Relaxed structures from a DFT study of N on O's site in amorphous In-Ga-Zn oxide (In:Ga:Zn = 1:1:4)

They can include metastable forms and reference structures, such as a clean host or a free molecule. Learned potentials proposed many of the starting structures, and made any amorphous part.

A periodic cell (Ga12In12NO83Zn48, charge -1), relaxed in r2SCAN:
156
Lattice="12.4251 0 0 0 12.4251 0 0 0 12.4251" pbc="T T T"
Zn 5.56 1.718 0.212
Zn 10.75 3.321 0.53
Zn 3.789 4.527 0.467
Zn 5.745 9.693 0.47
Ga 10.594 8.351 0.627
O 10.021 10.062 0.582
O 2.194 10.792 0.584
O 2.163 3.455 0.69
Ga 1.167 12.329 0.788
O 5.523 3.681 0.868
Zn 7.484 4.088 0.891
O 11.14 5.178 1.03
O 12.423 8.213 0.977
In 0.694 6.032 1.093
O 4.396 8.403 1.113
O 11.776 12.118 1.067
O 2.828 6.124 1.213
O 4.707 11.363 1.195
Zn 7.439 7.143 1.307
O 8.98 0.159 1.409
O 9.44 7.259 1.534
O 7.228 9.105 1.454
Zn 8.536 10.557 1.614
O 6.131 1.383 2.13
Ga 10.63 0.604 2.188
O 1.587 0.899 2.216
O 10.747 2.393 2.154
Zn 3.473 10.134 2.187
Ga 2.09 2.671 2.33
Zn 4.511 0.403 2.533
O 8.358 4.578 2.605
Zn 10.13 5.756 2.584
In 4.12 7.011 2.67
Zn 5.487 3.169 2.793
Zn 7.631 0.519 2.915
O 6.302 6.822 2.949
O 3.746 2.303 3.076
O 0.426 6.535 3.124
O 2.825 8.644 3.326
Zn 6.652 8.873 3.299
O 7.805 11.043 3.298
Zn 9.409 3.169 3.361
In 0.645 8.576 3.381
O 0.69 10.658 3.546
O 1.276 3.631 3.648
O 10.938 8.988 3.697
O 3.666 11.567 3.716
O 10.731 0.207 3.945
Zn 1.807 12.165 3.899
Zn 7.367 5.473 4.094
O 3.444 5.782 4.19
O 8.2 1.803 4.259
Zn 1.521 5.459 4.301
O 9.727 6.163 4.408
O 5.998 3.968 4.46
O 5.415 9.182 4.735
In 11.355 10.821 4.671
Zn 0.122 2.644 4.818
O 10.723 3.26 4.846
Ga 9.874 7.957 4.783
O 8.117 8.707 4.855
Zn 3.208 2.318 4.959
Ga 8.074 10.653 5.041
O 1.569 1.211 5.144
Zn 9.849 1.407 5.219
Zn 4.762 11.722 5.316
Zn 6.63 2.224 5.386
In 3.433 8.809 5.369
Zn 10.872 5.078 5.595
O 4.832 1.328 5.651
In 4.761 5.183 5.694
O 1.327 8.602 5.731
O 6.7 11.695 5.676
O 0.418 5.613 6.012
O 9.627 10.781 5.999
O 6.935 6.013 6.072
In 6.457 8.072 6.231
O 4.448 7.202 6.391
O 10.7 8.079 6.419
O 12.406 11.523 6.407
O 3.361 3.722 6.503
O 3.331 10.674 6.473
Zn 0.112 7.452 6.711
Zn 1.361 10.231 6.822
O 0.295 2.827 6.909
O 10.291 1.218 7.019
O 7.261 2.736 7.127
In 0.952 0.873 7.164
O 9.922 4.871 7.295
Zn 4.265 1.997 7.358
Zn 10.731 11.825 7.448
In 1.481 4.455 7.516
Zn 9.303 8.974 7.549
Zn 6.921 11.428 7.5
O 7.183 9.434 7.632
Zn 8.116 5.689 7.671
Zn 10.956 3.213 7.76
Zn 8.645 1.767 7.963
O 2.82 0.843 8.12
Zn 3.678 11.499 8.218
Zn 4.076 6.903 8.28
Zn 6.232 3.653 8.445
N 8.864 7.355 8.629
O 8.051 0.043 8.733
O 2.407 5.96 8.673
O 10.286 10.408 8.731
O 12.222 4.655 8.842
O 5.098 5.256 8.76
In 10.639 6.247 8.79
O 12.285 7.595 8.763
O 4.284 8.702 8.788
O 1.177 10.168 8.754
O 5.491 11.541 8.805
O 12.353 0.353 8.989
O 5.149 2.143 9.073
O 9.906 2.489 9.305
Zn 11.867 9.398 9.307
O 7.598 4.641 9.452
In 6.013 9.566 9.602
Zn 6.263 0.648 9.742
Zn 2.83 9.44 9.73
Ga 9.047 11.352 9.783
Zn 3.491 4.699 9.86
Zn 3.453 1.586 9.968
O 2.345 3.199 9.966
Zn 1.251 6.878 9.961
Ga 1.028 11.713 10.054
Zn 11.269 1.44 10.182
O 2.865 11.388 10.211
Ga 8.534 8.185 10.293
Zn 8.945 3.703 10.433
O 8.035 10.017 10.44
O 10.329 5.133 10.63
In 6.303 5.838 10.596
Ga 12.086 4.494 10.66
O 6.716 7.835 10.653
O 9.991 12.418 11.024
O 2.169 8.22 11.082
O 12.294 10.444 11.065
O 10.059 7.834 11.317
O 4.944 10.18 11.276
O 6.887 1.043 11.442
O 11.944 2.838 11.441
O 0.784 5.692 11.437
O 4.335 5.694 11.363
O 1.039 0.576 11.502
Zn 1.518 2.481 11.595
O 3.962 0.984 11.756
Ga 3.847 11.545 11.905
Zn 3.547 7.356 12.15
Ga 10.982 11.273 12.088
Zn 8.579 1.133 12.209
Zn 9.626 6.016 12.193
O 8.874 3.077 12.291
O 7.615 5.79 12.328
Zn 1.109 9.328 12.271

A periodic cell (Ga12In12NO83Zn48, charge -1), relaxed in HSE06:
156
Lattice="12.4251 0 0 0 12.4251 0 0 0 12.4251" pbc="T T T"
Zn 5.571 1.712 0.207
Zn 10.755 3.347 0.532
Zn 3.789 4.523 0.469
Zn 5.71 9.697 0.491
Ga 10.577 8.357 0.605
O 10.021 10.07 0.577
O 2.177 10.788 0.587
O 2.199 3.417 0.696
Ga 1.162 12.325 0.787
O 5.532 3.676 0.877
Zn 7.488 4.101 0.888
O 12.395 8.202 0.923
O 11.139 5.205 1.028
In 0.676 6.091 1.079
O 4.365 8.4 1.118
O 11.771 12.128 1.057
O 2.814 6.118 1.215
O 4.68 11.356 1.193
Zn 7.429 7.159 1.289
O 8.982 0.165 1.405
O 9.424 7.282 1.525
O 7.211 9.117 1.455
Zn 8.528 10.559 1.607
O 6.124 1.365 2.13
O 10.731 2.401 2.143
Ga 10.628 0.617 2.175
O 1.581 0.891 2.216
Zn 3.447 10.139 2.195
Ga 2.089 2.659 2.334
Zn 4.504 0.392 2.53
O 8.358 4.588 2.614
Zn 10.102 5.783 2.571
In 4.097 7.017 2.664
Zn 5.472 3.145 2.791
Zn 7.638 0.524 2.917
O 6.277 6.823 2.926
O 3.736 2.286 3.085
O 0.469 6.575 3.11
Zn 6.662 8.851 3.304
O 7.82 11.049 3.298
Zn 9.407 3.171 3.366
O 2.841 8.648 3.36
In 0.673 8.583 3.477
O 1.279 3.626 3.644
O 0.708 10.655 3.577
O 10.973 9.002 3.728
O 3.671 11.567 3.727
O 10.751 0.224 3.928
Zn 1.816 12.178 3.905
Zn 7.318 5.47 4.069
O 3.45 5.79 4.183
O 8.199 1.809 4.264
Zn 1.524 5.455 4.279
O 9.777 6.189 4.403
O 5.973 3.969 4.459
O 5.429 9.155 4.745
In 11.36 10.849 4.658
Zn 0.133 2.651 4.826
O 10.73 3.261 4.846
Ga 9.894 7.973 4.792
O 8.131 8.707 4.857
Zn 3.215 2.313 4.966
Ga 8.074 10.648 5.033
O 1.574 1.215 5.163
Zn 9.86 1.411 5.209
Zn 4.764 11.735 5.325
Zn 6.638 2.25 5.407
In 3.458 8.811 5.387
Zn 10.873 5.082 5.591
O 4.84 1.334 5.665
In 4.746 5.189 5.682
O 1.347 8.595 5.744
O 6.7 11.666 5.687
O 0.43 5.617 6.008
O 9.636 10.803 5.963
O 6.928 6.013 6.06
In 6.467 8.06 6.225
O 4.453 7.195 6.392
O 10.706 8.091 6.428
O 12.413 11.534 6.403
O 3.362 3.738 6.506
O 3.34 10.662 6.479
Zn 0.114 7.45 6.722
Zn 1.368 10.242 6.816
O 0.307 2.832 6.922
O 10.29 1.218 7.013
O 7.276 2.758 7.141
In 0.947 0.88 7.173
O 9.94 4.877 7.298
Zn 4.244 1.999 7.363
Zn 10.72 11.816 7.419
In 1.473 4.47 7.506
Zn 6.927 11.391 7.508
Zn 9.303 8.951 7.562
O 7.18 9.402 7.633
Zn 8.123 5.674 7.661
Zn 10.96 3.213 7.759
Zn 8.649 1.754 7.964
O 2.812 0.833 8.118
Zn 3.678 11.497 8.228
Zn 4.076 6.897 8.278
Zn 6.234 3.64 8.476
N 8.867 7.332 8.628
O 8.052 0.031 8.727
O 2.404 5.952 8.669
O 1.177 10.171 8.748
O 10.279 10.408 8.719
O 12.232 4.664 8.846
O 5.103 5.259 8.774
In 10.636 6.242 8.799
O 12.271 7.589 8.772
O 4.276 8.696 8.799
O 5.494 11.521 8.806
O 12.367 0.362 8.995
O 5.152 2.125 9.065
O 9.912 2.491 9.301
Zn 11.869 9.407 9.296
O 7.592 4.641 9.467
In 5.997 9.555 9.607
Zn 6.266 0.63 9.74
Zn 2.817 9.427 9.738
Ga 9.044 11.342 9.777
Zn 3.49 4.704 9.859
Zn 3.46 1.586 9.97
O 2.364 3.193 9.984
Zn 1.241 6.862 9.962
Ga 1.029 11.716 10.056
Zn 11.266 1.437 10.182
O 2.858 11.373 10.213
Ga 8.518 8.176 10.275
Zn 8.957 3.708 10.429
O 8.026 10.006 10.413
O 10.341 5.136 10.629
In 6.299 5.838 10.593
O 6.708 7.824 10.63
Ga 12.089 4.492 10.659
O 9.987 12.405 11.015
O 2.159 8.207 11.083
O 12.289 10.455 11.058
O 10.027 7.834 11.311
O 4.946 10.181 11.276
O 6.898 1.049 11.432
O 11.945 2.842 11.44
O 0.788 5.677 11.444
O 4.345 5.685 11.369
O 1.053 0.573 11.506
Zn 1.515 2.486 11.599
O 3.982 0.964 11.744
Ga 3.843 11.537 11.899
Ga 10.98 11.276 12.086
Zn 8.583 1.142 12.206
Zn 9.618 6.023 12.185
Zn 3.536 7.34 12.151
O 8.879 3.087 12.29
O 7.607 5.796 12.319
Zn 1.098 9.33 12.261
